Relaxed point defects in AgTe3PbSb (P3m1)

Each is one defect in a periodic cell, named by the atoms that it adds and removes. Nearby atoms may have rearranged, and its site needn't be the most stable one. Unless it was free, the lattice is the bulk crystal's, which may come from another functional.

One Ag vacancy (Ag11Pb12Sb12Te36), relaxed in r2SCAN+rVV10:
71
Lattice="0 0 10.7938 13.1678 7.6024 0 -13.1678 7.6024 0" pbc="T T T"
Ag -6.58 3.799 0.017
Ag -2.187 3.792 0.024
Ag 2.187 3.792 0.024
Ag 6.58 3.799 0.017
Ag -8.791 7.601 0.024
Ag -4.389 7.602 0.015
Ag 0 7.607 0.017
Ag 4.389 7.602 0.015
Ag 8.791 7.601 0.024
Ag -2.19 11.415 0.024
Ag 2.19 11.415 0.024
Te -4.395 2.538 1.625
Te 4.395 2.538 1.625
Te 0 2.552 1.624
Te -10.958 6.327 1.624
Te -6.578 6.34 1.621
Te -2.202 6.338 1.621
Te 2.202 6.338 1.621
Te 6.578 6.34 1.621
Te 10.958 6.327 1.624
Te -4.388 10.129 1.621
Te 0 10.129 1.625
Te 4.388 10.129 1.621
Pb -2.176 1.256 3.404
Pb 2.176 1.256 3.404
Pb 0 5.035 3.426
Pb -8.807 5.085 3.426
Pb 8.807 5.085 3.426
Pb 0 12.692 3.404
Pb -4.395 5.067 3.453
Pb 4.395 5.067 3.453
Pb -6.583 8.875 3.453
Pb -2.19 8.866 3.453
Pb 2.19 8.866 3.453
Pb 6.583 8.875 3.453
Te 0 0 5.645
Te -6.581 3.799 5.637
Te -2.187 3.8 5.638
Te 2.187 3.8 5.638
Te 6.581 3.799 5.637
Te -8.783 7.596 5.638
Te -4.389 7.602 5.634
Te 0 7.606 5.637
Te 4.389 7.602 5.634
Te 8.783 7.596 5.638
Te -2.198 11.411 5.638
Te 2.198 11.411 5.638
Sb -4.345 2.509 7.434
Sb 0 2.53 7.41
Sb 4.345 2.509 7.434
Sb -10.977 6.337 7.41
Sb -6.585 6.316 7.39
Sb -2.177 6.344 7.39
Sb 2.177 6.344 7.39
Sb 6.585 6.316 7.39
Sb 10.977 6.337 7.41
Sb -4.405 10.148 7.39
Sb 4.405 10.148 7.39
Sb 0 10.187 7.434
Te -2.219 1.281 9.163
Te 2.219 1.281 9.163
Te -8.771 5.064 9.175
Te -4.382 5.067 9.177
Te 0 5.077 9.175
Te 4.382 5.067 9.177
Te 8.771 5.064 9.175
Te -6.588 8.863 9.177
Te -2.198 8.877 9.177
Te 2.198 8.877 9.177
Te 6.588 8.863 9.177
Te 0 12.643 9.163
